Relaxed surfaces of Ra2PO2N2H (P212121)

Miller indices refer to the conventional cell with roughly a = 7.8 Å, b = 6.0 Å, c = 10.5 Å. A slab's termination, or an adsorbate's site, needn't be the most stable one. Unless it was free, the lattice is the bulk crystal's, which may come from another functional.

A (001) slab (4 H, 8 N, 8 O, 4 P and 8 Ra atoms), relaxed in r2SCAN+rVV10:
32
Lattice="6.01 0 0 0 7.8032 0 0 0 26.3944" pbc="T T F"
H 2.531 2.34 7.848
Ra 4.449 0.116 8.618
N 2.689 2.381 8.858
O 0.065 2.175 8.976
O 1.439 0.158 9.619
P 1.403 1.754 9.703
Ra 1.431 5.006 9.799
N 4.46 5.594 9.844
N 1.47 2.379 11.171
Ra 4.464 2.841 11.155
P 4.379 6.102 11.342
O 4.428 7.688 11.471
O 3.045 5.621 12.057
N 5.622 5.456 12.26
Ra 1.362 0.006 12.617
H 5.202 5.021 13.084
H 3.813 1.12 13.311
Ra 1.643 3.907 13.777
N 3.393 1.555 14.134
O 5.97 1.72 14.337
O 4.587 3.786 14.924
P 4.636 2.2 15.053
N 1.535 6.281 15.223
Ra 4.551 6.743 15.24
Ra 1.574 1.104 16.596
N 4.555 1.693 16.551
P 1.602 5.656 16.691
O 1.566 4.06 16.776
O 2.94 6.077 17.419
N 0.316 6.282 17.537
Ra 4.566 4.018 17.776
H 0.474 6.242 18.546

A (011) slab (12 H, 24 N, 24 O, 12 P and 24 Ra atoms), relaxed in r2SCAN+rVV10:
96
Lattice="7.8032 0 0 0 12.2694 0 0 0 31.337" pbc="T T F"
Ra 7.286 8.951 8.062
Ra 4.51 2.714 8.221
O 5.687 0.558 8.819
N 5.227 10.193 8.94
N 6.564 3.974 9.182
H 1.106 1.952 9.264
N 6.547 6.702 9.27
O 4.283 5.29 9.383
N 2.086 2.08 9.526
Ra 1.37 5.078 9.477
O 1.66 8.531 9.588
Ra 2.595 11.293 9.631
P 5.946 11.47 9.555
P 5.821 5.269 9.737
O 7.516 11.249 9.671
H 7.076 7.036 10.083
H 2.962 6.721 10.977
H 4.836 0.34 11.056
N 5.391 11.752 11.123
P 2.273 2.256 11.183
P 1.598 8.471 11.163
O 3.847 2.27 11.319
O 5.908 5.309 11.323
Ra 5.008 8.504 11.311
Ra 6.688 2.346 11.431
N 2.219 6.972 11.634
O 0.072 8.378 11.564
N 1.527 3.516 11.817
O 1.77 0.913 11.898
N 2.356 9.694 11.856
Ra 7.739 11.038 12.637
Ra 3.85 4.744 12.934
Ra 7.716 6.009 13.208
Ra 3.887 11.974 13.492
O 5.52 9.78 13.879
N 5.324 7.169 14.134
N 6.289 0.989 14.206
N 6.337 3.685 14.28
Ra 1.19 2.165 14.649
Ra 2.627 8.366 14.632
P 5.943 8.506 14.727
O 4.092 2.403 14.766
O 7.523 8.523 14.839
P 5.669 2.276 14.897
O 2.082 5.526 14.885
H 6.814 4.155 15.053
H 0.848 10.498 15.14
N 1.481 11.297 15.056
H 4.749 9.625 16.197
H 2.913 3.699 16.284
N 5.382 8.826 16.281
P 1.767 5.578 16.44
O 5.984 2.327 16.452
O 3.621 11.6 16.498
O 0.19 5.45 16.571
P 2.042 11.617 16.61
Ra 5.091 5.689 16.688
Ra 6.529 11.757 16.705
N 2.436 4.168 17.057
N 2.388 6.865 17.131
N 1.422 0.684 17.203
O 1.619 10.343 17.458
Ra 7.789 8.149 17.845
Ra 3.814 1.845 18.129
Ra 7.752 3.109 18.403
Ra 3.837 9.085 18.7
O 5.672 6.94 19.439
N 5.429 4.337 19.52
N 6.257 10.429 19.481
N 6.12 0.882 19.703
O 3.974 11.745 19.773
Ra 2.786 5.508 19.906
O 2.007 2.544 20.014
O 7.748 5.584 20.018
Ra 1.106 11.619 20.026
P 6.175 5.597 20.154
N 1.489 8.371 20.214
P 5.5 11.652 20.174
H 0.935 7.513 20.281
H 6.864 1.133 20.36
H 3.175 0.817 21.254
P 1.92 2.585 21.6
Ra 6.496 8.83 21.706
O 3.614 8.874 21.666
O 5.562 11.592 21.749
N 5.988 5.774 21.811
P 2.045 8.653 21.782
Ra 5.272 2.776 21.86
O 0.381 2.564 21.954
N 2.646 1.152 22.067
H 5.008 5.901 22.073
N 2.662 3.879 22.155
N 1.326 9.93 22.397
O 1.785 7.296 22.518
Ra 0.608 5.139 23.116
Ra 3.384 11.172 23.275

A (102) slab (12 H, 24 N, 24 O, 12 P and 24 Ra atoms), relaxed in r2SCAN+rVV10 with the first 34 atoms held:
96
Lattice="6.01 0 0 0 18.9203 0 0 0 28.9868" pbc="T T F"
Ra 4.495 3.334 12.204
Ra 1.49 6.126 12.372
N 4.461 6.326 12.636
Ra 4.347 9.131 12.783
H 3.826 0.726 12.92
N 1.549 16.508 13.131
O 1.487 13.837 13.181
Ra 4.52 16.827 13.222
N 3.377 0.741 13.837
O 1.518 8.654 13.842
H 2.184 11.826 14.044
Ra 4.668 13.021 14.008
P 1.597 15.186 14.004
O 5.945 0.811 14.138
P 4.413 5.988 14.184
O 0.065 10.66 14.404
N 2.633 10.967 14.361
N 5.638 4.93 14.625
O 3.07 5.236 14.583
P 1.408 9.908 14.803
O 2.94 15.085 14.849
H 5.189 4.07 14.943
P 4.602 0.711 14.983
Ra 1.663 2.875 14.979
O 4.523 7.242 15.145
N 0.372 15.156 15.15
O 4.492 2.059 15.806
Ra 1.515 17.99 15.765
N 4.554 18.309 15.856
H 0.821 15.17 16.067
Ra 1.342 6.766 16.204
N 1.456 9.571 16.35
Ra 4.495 9.771 16.615
Ra 1.49 12.562 16.783
Ra 1.323 18.709 8.096
N 4.338 0.129 8.162
Ra 4.331 2.709 8.448
H 3.549 13.82 8.742
N 1.496 9.911 8.761
Ra 4.415 10.571 8.893
O 1.436 7.184 9.117
O 1.437 2.166 9.307
H 2.232 5.202 9.326
N 3.367 13.201 9.534
P 1.584 8.643 9.679
P 4.328 18.568 9.681
Ra 4.717 6.641 9.834
N 2.628 4.452 9.907
O 5.953 13.474 9.909
H 5.267 16.621 9.879
O 0.011 4.15 9.958
N 5.59 17.559 10.129
O 2.972 17.834 10.061
P 1.386 3.425 10.322
O 2.996 8.629 10.486
O 4.467 0.889 10.675
P 4.59 13.263 10.656
Ra 1.714 15.319 10.666
N 0.401 8.685 10.915
Ra 1.479 11.56 11.195
N 4.549 11.875 11.451
O 4.392 14.549 11.582
Ra 1.312 0.3 11.849
H 0.869 8.802 11.817
N 1.453 3.051 11.856
N 4.458 12.845 17.131
Ra 4.317 15.596 17.138
H 3.874 7.094 17.17
O 1.387 1.348 17.405
N 1.544 4.021 17.536
Ra 4.484 4.337 17.792
N 3.406 7.211 18.072
Ra 4.719 0.578 18.32
P 1.585 2.634 18.331
O 1.462 15.008 18.312
O 6.001 7.268 18.501
P 4.391 12.471 18.665
O 5.977 16.983 18.925
N 2.585 17.258 18.858
O 3.016 11.747 19.028
O 2.948 2.423 19.078
N 5.633 11.444 19.08
H 2.262 18.196 19.108
Ra 1.712 9.255 19.152
P 4.589 7.254 19.308
P 1.323 16.249 19.305
N 0.362 2.695 19.453
H 5.237 10.694 19.661
O 4.442 13.73 19.679
O 4.441 8.712 19.87
Ra 1.41 5.325 20.094
H 0.544 2.076 20.245
N 4.501 5.985 20.226
Ra 1.326 13.188 20.539
N 1.333 15.767 20.825
Ra 4.328 16.108 20.891

A (100) slab (8 H, 16 N, 16 O, 8 P and 16 Ra atoms), relaxed in r2SCAN+rVV10 with the first 28 atoms held:
64
Lattice="6.01 0 0 0 10.6967 0 0 0 31.5433" pbc="T T F"
H 5.189 0.111 12.827
Ra 1.49 3.394 13.069
N 5.638 0.859 13.357
N 4.461 3.289 13.384
O 3.07 1.067 13.585
P 1.597 7.169 13.662
P 4.413 1.821 13.98
O 2.94 6.416 14.056
N 0.372 6.207 14.285
N 1.549 8.637 14.258
Ra 4.52 8.742 14.573
H 0.821 5.459 14.815
O 4.523 1.738 15.558
Ra 1.342 0.594 15.763
Ra 4.347 4.754 15.78
O 1.518 3.611 15.986
H 3.826 10.586 16.728
Ra 1.515 7.303 16.971
N 4.554 7.408 17.285
N 3.377 9.838 17.258
O 5.945 9.629 17.487
P 1.408 3.527 17.563
P 4.602 8.876 17.882
O 0.065 4.281 17.958
N 1.456 2.06 18.16
N 2.633 4.489 18.187
Ra 4.495 1.954 18.474
H 2.184 5.237 18.716
H 4.069 10.006 7.879
Ra 1.408 0.709 8.124
O 1.547 3.454 8.282
N 4.04 10.4 8.825
Ra 1.63 6.847 9.176
O 0.326 9.269 9.438
N 4.172 7.715 9.62
P 1.447 3.457 9.825
P 4.753 9.172 9.777
O 0.159 4.246 10.295
N 1.457 1.953 10.409
N 2.685 4.396 10.474
Ra 4.482 2.014 10.725
H 2.206 5.055 11.092
O 4.635 9.772 11.244
Ra 4.674 5.944 11.761
Ra 1.673 10.068 11.808
O 1.479 7.088 12.078
O 4.484 8.957 19.465
Ra 4.678 5.977 19.735
Ra 1.669 10.101 19.782
O 1.63 6.273 20.299
H 5.211 0.294 20.451
Ra 1.477 3.334 20.818
N 5.69 0.952 21.069
N 4.462 3.396 21.134
O 3.164 1.103 21.248
P 4.452 1.891 21.718
P 1.748 6.873 21.766
N 1.167 8.33 21.923
O 3.331 6.776 22.106
Ra 4.635 9.198 22.367
N 1.035 5.645 22.718
O 4.552 1.894 23.261
Ra 4.413 4.639 23.419
H 1.064 6.039 23.665

A (001) slab (8 H, 16 N, 16 O, 8 P and 16 Ra atoms), relaxed in r2SCAN+rVV10 with the first 38 atoms held:
64
Lattice="6.01 0 0 0 7.8032 0 0 0 37.0911" pbc="T T F"
N 5.638 5.388 12.338
Ra 1.342 7.795 12.603
H 5.189 4.858 13.086
H 3.826 0.957 13.308
Ra 1.663 3.893 13.792
N 3.377 1.487 14.056
O 5.945 1.715 14.265
O 4.492 3.688 14.935
P 4.602 2.11 15.018
Ra 4.52 6.604 15.151
N 1.549 6.29 15.257
N 4.554 1.513 16.486
Ra 1.515 1.199 16.591
P 1.597 5.693 16.725
O 1.487 4.116 16.808
O 2.94 6.088 17.478
N 0.372 6.317 17.687
Ra 4.668 3.91 17.951
H 0.821 6.846 18.434
H 2.184 2.945 18.657
Ra 4.347 0.008 19.14
N 2.633 2.415 19.404
O 0.065 2.186 19.613
O 1.518 0.214 20.283
P 1.408 1.792 20.367
Ra 1.49 5.101 20.5
N 4.461 5.415 20.605
N 1.456 2.388 21.834
Ra 4.495 2.703 21.94
P 4.413 6.012 22.073
O 4.523 7.589 22.156
O 3.07 5.617 22.826
N 5.638 5.388 23.035
Ra 1.342 7.795 23.299
H 5.189 4.858 23.783
H 3.826 0.957 24.005
Ra 1.663 3.893 24.488
N 3.377 1.487 24.753
H 2.519 2.302 7.823
Ra 4.387 0.033 8.637
N 2.671 2.362 8.832
O 0.05 2.035 8.97
O 1.536 0.103 9.634
P 1.413 1.699 9.689
Ra 1.463 4.947 9.825
N 4.483 5.512 9.894
N 1.466 2.349 11.147
Ra 4.482 2.753 11.183
P 4.412 6.033 11.386
O 4.5 7.618 11.497
O 3.069 5.593 12.109
O 5.946 1.691 24.982
O 4.515 3.716 25.594
P 4.603 2.131 25.705
N 1.539 6.25 25.944
Ra 4.533 6.655 25.908
N 4.532 1.611 27.197
Ra 1.542 1.045 27.266
P 1.592 5.6 27.402
O 1.469 4.005 27.457
O 2.955 5.937 28.121
N 0.334 6.264 28.259
Ra 4.628 3.935 28.454
H 0.486 6.203 29.268
